Relaxed structures: RbAlPH

In RbAlPH, one P atom in 18 was replaced by Si, As or Sn. All runs used one cell of 72 atoms, in which the atoms and the lattice relaxed.

RbAlPH (P63mc), relaxed in r2SCAN+rVV10:
{"group": "P6_3mc", "cell": {"a": 3.96, "c": 12.651}, "sites": [["Al", "2a", 0, 0, 0.2419], ["H", "2a", 0, 0, 0.111], ["P", "2b", "1/3", "2/3", 0.2985], ["Rb", "2b", "1/3", "2/3", 0.9997]]}

Si substituting for P in RbAlPH (P63mc), 1 in 18, spin-polarized, relaxed in HSE06:
{"group": "P3m1", "cell": {"a": 11.965, "c": 12.732}, "sites": [["Al", "3d", 0.222, 0.111, 0.7417], ["Al", "3d", 0.2221, 0.4442, 0.7421], ["Al", "3d", 0.2222, 0.4443, 0.2427], ["Al", "3d", 0.2332, 0.1166, 0.2429], ["Al", "3d", 0.5555, 0.1109, 0.2426], ["Al", "3d", 0.5555, 0.1111, 0.742], ["H", "3d", 0.2209, 0.1105, 0.6111], ["H", "3d", 0.2216, 0.4433, 0.1124], ["H", "3d", 0.2218, 0.4435, 0.6118], ["H", "3d", 0.2309, 0.1155, 0.1119], ["H", "3d", 0.5554, 0.1107, 0.6118], ["H", "3d", 0.5555, 0.111, 0.1121], ["P", "1b", "1/3", "2/3", 0.2978], ["P", "1c", "2/3", "1/3", 0.2979], ["P", "3d", 0.111, 0.222, 0.7979], ["P", "3d", 0.1113, 0.5557, 0.7976], ["P", "3d", 0.4442, 0.2221, 0.7974], ["P", "6e", 0.0002, 0.3363, 0.2997], ["Rb", "1a", 0, 0, 0.9993], ["Rb", "1b", "1/3", "2/3", 0.0004], ["Rb", "1c", "2/3", "1/3", 0.0001], ["Rb", "3d", 0.1116, 0.5558, 0.5003], ["Rb", "3d", 0.1121, 0.2243, 0.4979], ["Rb", "3d", 0.4453, 0.2227, 0.4999], ["Rb", "6e", 0.0004, 0.3344, 0.999], ["Si", "1a", 0, 0, 0.2843]]}

Si substituting for P in RbAlPH (P63mc), 1 in 18, spin-polarized, relaxed in PBEsol:
{"group": "P3m1", "cell": {"a": 11.932, "c": 12.529}, "sites": [["Al", "3d", 0.2219, 0.1109, 0.7419], ["Al", "3d", 0.222, 0.4441, 0.7424], ["Al", "3d", 0.2222, 0.4444, 0.243], ["Al", "3d", 0.2332, 0.1166, 0.2435], ["Al", "3d", 0.5555, 0.1111, 0.2428], ["Al", "3d", 0.5555, 0.1111, 0.7422], ["H", "3d", 0.2207, 0.1104, 0.6085], ["H", "3d", 0.2216, 0.4432, 0.6092], ["H", "3d", 0.2217, 0.4435, 0.1098], ["H", "3d", 0.2299, 0.1149, 0.1096], ["H", "3d", 0.5554, 0.1108, 0.6092], ["H", "3d", 0.5556, 0.1113, 0.1095], ["P", "1b", "1/3", "2/3", 0.2998], ["P", "1c", "2/3", "1/3", 0.2999], ["P", "3d", 0.111, 0.222, 0.7998], ["P", "3d", 0.1113, 0.5557, 0.7993], ["P", "3d", 0.4442, 0.2221, 0.7992], ["P", "6e", 0.0003, 0.3365, 0.3015], ["Rb", "1a", 0, 0, 0.9996], ["Rb", "1b", "1/3", "2/3", 0.0007], ["Rb", "1c", "2/3", "1/3", 0.0003], ["Rb", "3d", 0.1117, 0.5558, 0.5009], ["Rb", "3d", 0.112, 0.2241, 0.498], ["Rb", "3d", 0.4452, 0.2226, 0.5004], ["Rb", "6e", 0.0004, 0.3344, 0.9996], ["Si", "1a", 0, 0, 0.2854]]}

Si substituting for P in RbAlPH (P63mc), 1 in 18, spin-polarized, relaxed in r2SCAN:
{"group": "P3m1", "cell": {"a": 11.969, "c": 12.709}, "sites": [["Al", "3d", 0.222, 0.111, 0.7417], ["Al", "3d", 0.2221, 0.4441, 0.7421], ["Al", "3d", 0.2222, 0.4444, 0.2428], ["Al", "3d", 0.233, 0.1165, 0.243], ["Al", "3d", 0.5555, 0.111, 0.2426], ["Al", "3d", 0.5555, 0.1111, 0.742], ["H", "3d", 0.221, 0.1105, 0.6111], ["H", "3d", 0.2217, 0.4433, 0.6117], ["H", "3d", 0.2217, 0.4434, 0.1124], ["H", "3d", 0.2305, 0.1153, 0.1119], ["H", "3d", 0.5554, 0.1107, 0.6118], ["H", "3d", 0.5556, 0.1112, 0.1121], ["P", "1b", "1/3", "2/3", 0.2977], ["P", "1c", "2/3", "1/3", 0.2977], ["P", "3d", 0.111, 0.222, 0.7977], ["P", "3d", 0.1113, 0.5557, 0.7973], ["P", "3d", 0.4442, 0.2221, 0.7972], ["P", "6e", 0.0002, 0.3363, 0.2994], ["Rb", "1a", 0, 0, 0.9997], ["Rb", "1b", "1/3", "2/3", 0.0005], ["Rb", "1c", "2/3", "1/3", 0.0002], ["Rb", "3d", 0.1117, 0.5559, 0.5005], ["Rb", "3d", 0.112, 0.224, 0.498], ["Rb", "3d", 0.4453, 0.2227, 0.5001], ["Rb", "6e", 0.0005, 0.3345, 0.9993], ["Si", "1a", 0, 0, 0.2842]]}

Si substituting for P in RbAlPH (P63mc), 1 in 18, spin-polarized, relaxed in r2SCAN+rVV10:
{"group": "P3m1", "cell": {"a": 11.937, "c": 12.608}, "sites": [["Al", "3d", 0.222, 0.111, 0.7417], ["Al", "3d", 0.222, 0.4441, 0.742], ["Al", "3d", 0.2222, 0.4444, 0.2427], ["Al", "3d", 0.2331, 0.1165, 0.2429], ["Al", "3d", 0.5555, 0.111, 0.2426], ["Al", "3d", 0.5555, 0.1111, 0.742], ["H", "3d", 0.221, 0.1105, 0.6102], ["H", "3d", 0.2215, 0.4431, 0.6108], ["H", "3d", 0.2217, 0.4435, 0.1115], ["H", "3d", 0.2303, 0.1151, 0.111], ["H", "3d", 0.5554, 0.1107, 0.6108], ["H", "3d", 0.5556, 0.1113, 0.1111], ["P", "1b", "1/3", "2/3", 0.2983], ["P", "1c", "2/3", "1/3", 0.2984], ["P", "3d", 0.111, 0.222, 0.7984], ["P", "3d", 0.1114, 0.5557, 0.7978], ["P", "3d", 0.4442, 0.2221, 0.7978], ["P", "6e", 0.0002, 0.3364, 0.3], ["Rb", "1a", 0, 0, 0.0001], ["Rb", "1b", "1/3", "2/3", 0.0008], ["Rb", "1c", "2/3", "1/3", 0.0005], ["Rb", "3d", 0.1118, 0.5559, 0.5009], ["Rb", "3d", 0.1119, 0.2238, 0.4983], ["Rb", "3d", 0.4453, 0.2227, 0.5005], ["Rb", "6e", 0.0006, 0.3346, 0.9996], ["Si", "1a", 0, 0, 0.2848]]}

As substituting for P in RbAlPH (P63mc), 1 in 18, relaxed in HSE06:
{"group": "P3m1", "cell": {"a": 11.93, "c": 12.773}, "sites": [["Al", "3d", 0.2222, 0.1111, 0.7421], ["Al", "3d", 0.2222, 0.4445, 0.2417], ["Al", "3d", 0.2223, 0.4446, 0.7423], ["Al", "3d", 0.2281, 0.1141, 0.2409], ["Al", "3d", 0.5556, 0.1111, 0.2417], ["Al", "3d", 0.5556, 0.1112, 0.7419], ["As", "1a", 0, 0, 0.3003], ["H", "3d", 0.222, 0.4441, 0.1118], ["H", "3d", 0.2223, 0.1111, 0.6122], ["H", "3d", 0.2226, 0.4453, 0.6124], ["H", "3d", 0.227, 0.1135, 0.111], ["H", "3d", 0.5555, 0.1109, 0.6119], ["H", "3d", 0.5556, 0.1113, 0.1117], ["P", "1b", "1/3", "2/3", 0.2977], ["P", "1c", "2/3", "1/3", 0.2978], ["P", "3d", 0.1111, 0.5555, 0.7981], ["P", "3d", 0.1111, 0.2222, 0.7982], ["P", "3d", 0.4445, 0.2223, 0.7979], ["P", "6e", 0.0001, 0.3345, 0.2982], ["Rb", "1a", 0, 0, 0.0013], ["Rb", "1b", "1/3", "2/3", 0.9993], ["Rb", "1c", "2/3", "1/3", 0.9992], ["Rb", "3d", 0.1112, 0.5556, 0.4992], ["Rb", "3d", 0.112, 0.224, 0.5007], ["Rb", "3d", 0.4444, 0.2222, 0.499], ["Rb", "6e", 0.0003, 0.3341, 0.9984]]}

As substituting for P in RbAlPH (P63mc), 1 in 18, relaxed in PBEsol:
{"group": "P3m1", "cell": {"a": 11.896, "c": 12.576}, "sites": [["Al", "3d", 0.2222, 0.1111, 0.7424], ["Al", "3d", 0.2222, 0.4445, 0.2419], ["Al", "3d", 0.2223, 0.4446, 0.7426], ["Al", "3d", 0.228, 0.114, 0.2411], ["Al", "3d", 0.5556, 0.1111, 0.242], ["Al", "3d", 0.5556, 0.1111, 0.7421], ["As", "1a", 0, 0, 0.3024], ["H", "3d", 0.2221, 0.4442, 0.1093], ["H", "3d", 0.2222, 0.1111, 0.6097], ["H", "3d", 0.2227, 0.4454, 0.6099], ["H", "3d", 0.2266, 0.1133, 0.1084], ["H", "3d", 0.5555, 0.1109, 0.6094], ["H", "3d", 0.5556, 0.1113, 0.1092], ["P", "1b", "1/3", "2/3", 0.2995], ["P", "1c", "2/3", "1/3", 0.2996], ["P", "3d", 0.111, 0.5555, 0.7999], ["P", "3d", 0.1111, 0.2222, 0.8], ["P", "3d", 0.4445, 0.2223, 0.7997], ["P", "6e", 0.0001, 0.3345, 0.3], ["Rb", "1a", 0, 0, 0.0016], ["Rb", "1b", "1/3", "2/3", 0.9997], ["Rb", "1c", "2/3", "1/3", 0.9997], ["Rb", "3d", 0.1113, 0.5556, 0.4997], ["Rb", "3d", 0.1121, 0.2242, 0.5012], ["Rb", "3d", 0.4444, 0.2222, 0.4995], ["Rb", "6e", 0.0003, 0.3341, 0.9989]]}

As substituting for P in RbAlPH (P63mc), 1 in 18, relaxed in r2SCAN:
{"group": "P3m1", "cell": {"a": 11.933, "c": 12.752}, "sites": [["Al", "3d", 0.2222, 0.1111, 0.7421], ["Al", "3d", 0.2222, 0.4445, 0.2417], ["Al", "3d", 0.2223, 0.4446, 0.7423], ["Al", "3d", 0.2278, 0.1139, 0.241], ["Al", "3d", 0.5556, 0.1111, 0.2417], ["Al", "3d", 0.5556, 0.1111, 0.7419], ["As", "1a", 0, 0, 0.3003], ["H", "3d", 0.2221, 0.4442, 0.1118], ["H", "3d", 0.2221, 0.1111, 0.6121], ["H", "3d", 0.2227, 0.4453, 0.6124], ["H", "3d", 0.2266, 0.1133, 0.111], ["H", "3d", 0.5555, 0.1109, 0.6119], ["H", "3d", 0.5557, 0.1114, 0.1117], ["P", "1b", "1/3", "2/3", 0.2975], ["P", "1c", "2/3", "1/3", 0.2976], ["P", "3d", 0.1111, 0.5555, 0.7979], ["P", "3d", 0.1111, 0.2222, 0.7979], ["P", "3d", 0.4445, 0.2222, 0.7976], ["P", "6e", 0.0001, 0.3345, 0.2979], ["Rb", "1a", 0, 0, 0.0013], ["Rb", "1b", "1/3", "2/3", 0.9995], ["Rb", "1c", "2/3", "1/3", 0.9994], ["Rb", "3d", 0.1112, 0.5556, 0.4995], ["Rb", "3d", 0.1121, 0.2242, 0.5008], ["Rb", "3d", 0.4443, 0.2222, 0.4993], ["Rb", "6e", 0.0003, 0.3341, 0.9988]]}

As substituting for P in RbAlPH (P63mc), 1 in 18, relaxed in r2SCAN+rVV10:
{"group": "P3m1", "cell": {"a": 11.9, "c": 12.652}, "sites": [["Al", "3d", 0.2222, 0.1111, 0.742], ["Al", "3d", 0.2222, 0.4445, 0.2417], ["Al", "3d", 0.2223, 0.4446, 0.7423], ["Al", "3d", 0.2278, 0.1139, 0.241], ["Al", "3d", 0.5556, 0.1111, 0.7418], ["Al", "3d", 0.5556, 0.1112, 0.2417], ["As", "1a", 0, 0, 0.301], ["H", "3d", 0.2221, 0.111, 0.6112], ["H", "3d", 0.2221, 0.4442, 0.1109], ["H", "3d", 0.2227, 0.4454, 0.6115], ["H", "3d", 0.2265, 0.1133, 0.1101], ["H", "3d", 0.5555, 0.1109, 0.6109], ["H", "3d", 0.5557, 0.1114, 0.1108], ["P", "1b", "1/3", "2/3", 0.2981], ["P", "1c", "2/3", "1/3", 0.2983], ["P", "3d", 0.1111, 0.5555, 0.7985], ["P", "3d", 0.1111, 0.2222, 0.7985], ["P", "3d", 0.4445, 0.2222, 0.7982], ["P", "6e", 0.0001, 0.3345, 0.2985], ["Rb", "1a", 0, 0, 0.0016], ["Rb", "1b", "1/3", "2/3", 0.9998], ["Rb", "1c", "2/3", "1/3", 0.9997], ["Rb", "3d", 0.1113, 0.5556, 0.4999], ["Rb", "3d", 0.1121, 0.2243, 0.5011], ["Rb", "3d", 0.4443, 0.2222, 0.4997], ["Rb", "6e", 0.0003, 0.3341, 0.9991]]}

Sn substituting for P in RbAlPH (P63mc), 1 in 18, spin-polarized, relaxed in HSE06:
{"group": "P3m1", "cell": {"a": 12.017, "c": 12.747}, "sites": [["Al", "3d", 0.2221, 0.4443, 0.2428], ["Al", "3d", 0.2222, 0.1111, 0.7418], ["Al", "3d", 0.2223, 0.4446, 0.7426], ["Al", "3d", 0.2472, 0.1236, 0.2407], ["Al", "3d", 0.5553, 0.1106, 0.2427], ["Al", "3d", 0.5556, 0.1112, 0.742], ["H", "3d", 0.2212, 0.1106, 0.6114], ["H", "3d", 0.2212, 0.4425, 0.1127], ["H", "3d", 0.2225, 0.4451, 0.6126], ["H", "3d", 0.245, 0.1225, 0.11], ["H", "3d", 0.5552, 0.1104, 0.612], ["H", "3d", 0.5553, 0.1107, 0.1122], ["P", "1b", "1/3", "2/3", 0.2972], ["P", "1c", "2/3", "1/3", 0.2971], ["P", "3d", 0.1111, 0.2221, 0.7974], ["P", "3d", 0.1113, 0.5556, 0.7974], ["P", "3d", 0.4444, 0.2222, 0.7971], ["P", "6e", 0.0004, 0.3389, 0.3006], ["Rb", "1a", 0, 0, 0.9986], ["Rb", "1b", "1/3", "2/3", 0.0011], ["Rb", "1c", "2/3", "1/3", 0.0013], ["Rb", "3d", 0.1118, 0.5559, 0.5008], ["Rb", "3d", 0.1138, 0.2276, 0.5006], ["Rb", "3d", 0.4455, 0.2228, 0.4999], ["Rb", "6e", 0.0015, 0.3364, 0.9976], ["Sn", "1a", 0, 0, 0.2843]]}

Sn substituting for P in RbAlPH (P63mc), 1 in 18, spin-polarized, relaxed in PBEsol:
{"group": "P3m1", "cell": {"a": 11.981, "c": 12.542}, "sites": [["Al", "3d", 0.2222, 0.4443, 0.2431], ["Al", "3d", 0.2222, 0.1111, 0.742], ["Al", "3d", 0.2223, 0.4445, 0.7429], ["Al", "3d", 0.247, 0.1235, 0.2412], ["Al", "3d", 0.5553, 0.1107, 0.2428], ["Al", "3d", 0.5556, 0.1113, 0.7423], ["H", "3d", 0.221, 0.1105, 0.6088], ["H", "3d", 0.2214, 0.4429, 0.1101], ["H", "3d", 0.2225, 0.4449, 0.61], ["H", "3d", 0.243, 0.1215, 0.1076], ["H", "3d", 0.5553, 0.1105, 0.6095], ["H", "3d", 0.5555, 0.1109, 0.1095], ["P", "1b", "1/3", "2/3", 0.2992], ["P", "1c", "2/3", "1/3", 0.299], ["P", "3d", 0.111, 0.2221, 0.7993], ["P", "3d", 0.1113, 0.5556, 0.7991], ["P", "3d", 0.4444, 0.2222, 0.799], ["P", "6e", 0.0006, 0.339, 0.3024], ["Rb", "1a", 0, 0, 0.9992], ["Rb", "1b", "1/3", "2/3", 0.0013], ["Rb", "1c", "2/3", "1/3", 0.0014], ["Rb", "3d", 0.1119, 0.556, 0.5015], ["Rb", "3d", 0.1138, 0.2275, 0.5007], ["Rb", "3d", 0.4454, 0.2227, 0.5004], ["Rb", "6e", 0.0016, 0.3364, 0.9983], ["Sn", "1a", 0, 0, 0.2856]]}

Sn substituting for P in RbAlPH (P63mc), 1 in 18, spin-polarized, relaxed in r2SCAN:
{"group": "P3m1", "cell": {"a": 12.021, "c": 12.722}, "sites": [["Al", "3d", 0.2222, 0.1111, 0.7418], ["Al", "3d", 0.2222, 0.4444, 0.2429], ["Al", "3d", 0.2223, 0.4445, 0.7426], ["Al", "3d", 0.2469, 0.1235, 0.2407], ["Al", "3d", 0.5553, 0.1107, 0.2426], ["Al", "3d", 0.5556, 0.1112, 0.7421], ["H", "3d", 0.2211, 0.1105, 0.6114], ["H", "3d", 0.2214, 0.4428, 0.1127], ["H", "3d", 0.2225, 0.4449, 0.6125], ["H", "3d", 0.2443, 0.1221, 0.11], ["H", "3d", 0.5552, 0.1105, 0.612], ["H", "3d", 0.5555, 0.111, 0.1121], ["P", "1b", "1/3", "2/3", 0.2972], ["P", "1c", "2/3", "1/3", 0.297], ["P", "3d", 0.1111, 0.2221, 0.7973], ["P", "3d", 0.1113, 0.5557, 0.7971], ["P", "3d", 0.4444, 0.2222, 0.7969], ["P", "6e", 0.0004, 0.3389, 0.3002], ["Rb", "1a", 0, 0, 0.9994], ["Rb", "1b", "1/3", "2/3", 0.0011], ["Rb", "1c", "2/3", "1/3", 0.0012], ["Rb", "3d", 0.1119, 0.556, 0.5011], ["Rb", "3d", 0.1137, 0.2275, 0.5006], ["Rb", "3d", 0.4455, 0.2227, 0.5002], ["Rb", "6e", 0.0017, 0.3366, 0.998], ["Sn", "1a", 0, 0, 0.2846]]}

Sn substituting for P in RbAlPH (P63mc), 1 in 18, spin-polarized, relaxed in r2SCAN+rVV10:
{"group": "P3m1", "cell": {"a": 11.987, "c": 12.62}, "sites": [["Al", "3d", 0.2221, 0.1111, 0.7419], ["Al", "3d", 0.2222, 0.4444, 0.2429], ["Al", "3d", 0.2222, 0.4445, 0.7426], ["Al", "3d", 0.2468, 0.1234, 0.2407], ["Al", "3d", 0.5554, 0.1107, 0.2426], ["Al", "3d", 0.5556, 0.1112, 0.7421], ["H", "3d", 0.2209, 0.1105, 0.6104], ["H", "3d", 0.2215, 0.443, 0.1117], ["H", "3d", 0.2224, 0.4448, 0.6116], ["H", "3d", 0.2435, 0.1218, 0.109], ["H", "3d", 0.5552, 0.1105, 0.611], ["H", "3d", 0.5556, 0.1111, 0.1111], ["P", "1b", "1/3", "2/3", 0.2979], ["P", "1c", "2/3", "1/3", 0.2977], ["P", "3d", 0.111, 0.2221, 0.798], ["P", "3d", 0.1113, 0.5557, 0.7976], ["P", "3d", 0.4443, 0.2222, 0.7976], ["P", "6e", 0.0005, 0.3389, 0.3008], ["Rb", "1a", 0, 0, 0.0001], ["Rb", "1b", "1/3", "2/3", 0.0013], ["Rb", "1c", "2/3", "1/3", 0.0013], ["Rb", "3d", 0.112, 0.556, 0.5015], ["Rb", "3d", 0.1138, 0.2275, 0.5007], ["Rb", "3d", 0.4454, 0.2227, 0.5006], ["Rb", "6e", 0.0019, 0.3368, 0.9984], ["Sn", "1a", 0, 0, 0.2854]]}
